Relaxed structures: Pnma Ni2Si(100) on Fm-3m CaF2(111)

1 cell of Ni2Si(100) on 2 of CaF2(111), with [010] along [10-1]; the film is strained by +3.8% and −5.0% in the plane and +0.7% along its normal. The learned potential PET-MAD placed the film on the substrate, for up to three pairs of terminations. DFT then relaxed up to 6 Å on each side of the interface, with the rest of the substrate held and the rest of the film rigid, and the same atoms of each slab alone.

The strained slab of Pnma Ni2Si(100) alone (20 Ni and 10 Si atoms), relaxed in r2SCAN+rVV10:
30
Lattice="3.8374 0 0 0 6.6465 0 0 0 25.6" pbc="T T F"
Ni 1.903 1.153 7.13
Ni 3.822 4.461 7.35
Si 3.822 2.266 7.692
Si 1.903 5.573 7.967
Ni 3.821 0.103 8.275
Ni 1.903 3.304 8.487
Ni 1.902 0.872 9.523
Ni 3.822 4.797 9.767
Ni 3.82 2.376 10.101
Si 3.82 0.213 10.703
Si 1.902 3.522 10.747
Ni 1.901 5.697 11.299
Ni 1.899 1.492 11.888
Ni 3.819 4.091 12.127
Ni 3.816 6.513 13.002
Si 3.818 2.083 13.154
Si 1.897 5.406 13.507
Ni 1.898 3.188 13.661
Ni 1.896 0.883 14.422
Ni 3.815 4.546 14.631
Si 3.815 0.03 15.541
Ni 3.817 2.258 15.509
Si 1.899 3.331 16.03
Ni 1.896 5.561 15.953
Ni 1.902 1.181 16.955
Ni 3.817 4.294 17.135
Ni 3.821 6.561 17.852
Si 3.82 2.139 17.983
Si 1.902 5.481 18.261
Ni 1.899 3.252 18.36

The interface (12 Ca, 24 F, 20 Ni and 10 Si atoms), relaxed in r2SCAN+rVV10:
66
Lattice="3.8374 0 0 0 6.6465 0 0 0 44.8" pbc="T T F"
F 0.004 0.002 6.969
F 1.923 3.325 6.969
Ca 1.921 1.106 7.778
Ca 0.002 4.429 7.778
F 0.004 2.216 8.568
F 1.923 5.539 8.568
F 1.919 1.107 10.11
F 0 4.431 10.11
Ca 3.834 2.215 10.894
Ca 1.915 5.538 10.894
F 1.919 3.322 11.683
F 0 6.645 11.683
F 0 2.216 13.254
F 1.919 5.539 13.254
Ca 0 0 14.037
Ca 1.919 3.323 14.037
F 1.919 1.108 14.82
F 0 4.431 14.82
F 0 0 16.387
F 1.919 3.323 16.387
Ca 1.919 1.108 17.17
Ca 0 4.431 17.17
F 0 2.216 17.954
F 1.919 5.539 17.954
F 1.916 1.116 19.521
F 3.835 4.422 19.514
Ca 3.834 2.213 20.309
Ca 1.916 5.54 20.287
F 1.915 3.335 21.1
F 3.834 6.633 21.066
F 3.831 2.169 22.639
F 1.913 5.586 22.619
Ca 1.913 3.365 23.421
Ca 3.831 6.604 23.407
F 3.831 4.421 24.074
F 1.911 1.124 24.177
Ni 1.895 1.095 26.139
Si 1.894 3.198 26.966
Ni 1.892 5.399 26.987
Si 3.812 6.587 26.955
Ni 3.813 2.12 27.529
Ni 3.81 4.452 28.185
Ni 1.893 0.695 28.497
Ni 1.889 3.028 29.267
Si 1.89 5.243 29.384
Si 3.808 1.868 29.763
Ni 3.809 6.313 29.972
Ni 3.806 3.966 30.695
Ni 1.889 1.121 30.939
Ni 1.887 5.419 31.748
Si 1.889 3.203 31.9
Si 3.806 6.526 32.254
Ni 3.807 2.095 32.399
Ni 3.806 4.408 33.15
Ni 1.885 0.698 33.408
Ni 1.891 3.004 34.193
Si 1.887 5.219 34.278
Si 3.809 1.91 34.736
Ni 3.805 6.342 34.807
Ni 3.812 4.028 35.559
Ni 1.889 1.106 35.93
Ni 1.892 5.408 36.556
Ni 3.809 2.095 37.102
Si 3.812 6.54 37.12
Si 1.891 3.25 37.229
Ni 3.81 4.43 37.878

The strained slab of Pnma Ni2Si(100) alone (20 Ni and 10 Si atoms), relaxed in r2SCAN+rVV10:
30
Lattice="3.8374 0 0 0 6.6465 0 0 0 25.6" pbc="T T F"
Ni 1.866 1.139 6.928
Si 3.784 6.604 7.519
Si 1.867 3.241 7.667
Ni 1.866 5.443 7.717
Ni 3.785 2.126 8.23
Ni 3.784 4.473 8.881
Ni 1.867 0.687 9.274
Ni 1.864 3.029 9.969
Si 1.865 5.239 10.111
Si 3.783 1.855 10.467
Ni 3.784 6.306 10.72
Ni 3.782 3.952 11.413
Ni 1.865 1.139 11.689
Ni 1.862 5.427 12.479
Si 1.864 3.21 12.632
Si 3.781 6.533 12.985
Ni 3.783 2.103 13.13
Ni 3.781 4.415 13.881
Ni 1.861 0.705 14.139
Ni 1.867 3.011 14.925
Si 1.863 5.226 15.009
Si 3.785 1.917 15.467
Ni 3.781 6.349 15.538
Ni 3.788 4.035 16.291
Ni 1.865 1.113 16.661
Ni 1.868 5.415 17.287
Ni 3.785 2.102 17.833
Si 3.787 6.548 17.851
Si 1.867 3.257 17.96
Ni 3.785 4.438 18.609

The interface (12 Ca, 24 F, 20 Ni and 10 Si atoms), relaxed in r2SCAN+rVV10:
66
Lattice="3.8374 0 0 0 6.6465 0 0 0 44.8" pbc="T T F"
F 0.004 0.002 7.184
F 1.923 3.325 7.184
Ca 1.921 1.106 7.993
Ca 0.002 4.429 7.993
F 0.004 2.216 8.784
F 1.923 5.539 8.784
F 1.919 1.107 10.326
F 0 4.431 10.326
Ca 3.834 2.215 11.11
Ca 1.915 5.538 11.11
F 1.919 3.322 11.898
F 0 6.645 11.898
F 0 2.216 13.47
F 1.919 5.539 13.47
Ca 0 0 14.253
Ca 1.919 3.323 14.253
F 1.919 1.108 15.036
F 0 4.431 15.036
F 0 0 16.603
F 1.919 3.323 16.603
Ca 1.919 1.108 17.386
Ca 0 4.431 17.386
F 0 2.216 18.169
F 1.919 5.539 18.169
F 1.918 1.113 19.737
F 0 4.429 19.734
Ca 3.836 2.214 20.517
Ca 1.918 5.543 20.516
F 1.918 3.334 21.309
F 3.837 6.64 21.3
F 3.837 2.191 22.846
F 1.918 5.573 22.86
Ca 1.918 3.336 23.629
Ca 3.836 6.643 23.656
F 3.836 4.41 24.295
F 1.918 1.144 24.364
Ni 1.916 1.133 26.477
Ni 3.835 4.408 26.582
Si 1.916 5.536 26.768
Si 3.835 2.215 27.029
Ni 3.835 6.645 27.674
Ni 1.916 3.308 27.798
Si 1.917 1.117 28.811
Si 3.835 4.368 29.011
Ni 1.916 5.549 29.004
Ni 3.836 2.141 29.392
Ni 3.834 6.453 30.232
Ni 1.917 3.553 30.397
Ni 1.915 1.207 31.167
Si 1.916 5.641 31.416
Si 3.834 2.298 31.746
Ni 3.835 4.514 31.891
Ni 3.833 0.176 32.682
Ni 1.912 3.04 32.903
Ni 1.916 5.382 33.648
Si 1.915 0.951 33.905
Si 3.835 4.25 34.172
Ni 3.833 2.037 34.505
Ni 0 6.333 35.101
Ni 1.916 3.439 35.293
Ni 1.917 1.052 36.216
Ni 3.835 4.337 36.543
Si 1.917 5.475 36.825
Si 3.835 2.134 36.899
Ni 3.836 6.617 37.477
Ni 1.916 3.184 37.627

The strained slab of Pnma Ni2Si(100) alone (20 Ni and 10 Si atoms), relaxed in r2SCAN+rVV10:
30
Lattice="3.8374 0 0 0 6.6465 0 0 0 25.6" pbc="T T F"
Ni 1.912 1.099 7.257
Si 1.911 5.503 7.297
Si 3.831 2.231 7.636
Ni 3.83 4.444 7.608
Ni 3.831 0.052 8.391
Ni 1.911 3.199 8.587
Si 1.912 1.049 9.582
Ni 1.913 5.481 9.595
Si 3.831 4.327 9.931
Ni 3.831 2.103 10.103
Ni 3.831 6.426 10.935
Ni 1.913 3.542 11.143
Ni 1.912 1.198 11.9
Si 1.913 5.637 12.114
Si 3.83 2.299 12.466
Ni 3.831 4.515 12.612
Ni 3.83 0.177 13.403
Ni 1.909 3.041 13.623
Ni 1.913 5.383 14.368
Si 1.911 0.951 14.626
Si 3.832 4.251 14.892
Ni 3.83 2.038 15.225
Ni 3.834 6.333 15.822
Ni 1.913 3.439 16.014
Ni 1.914 1.053 16.937
Ni 3.832 4.337 17.264
Si 1.913 5.476 17.546
Si 3.832 2.134 17.619
Ni 3.833 6.618 18.197
Ni 1.913 3.184 18.347
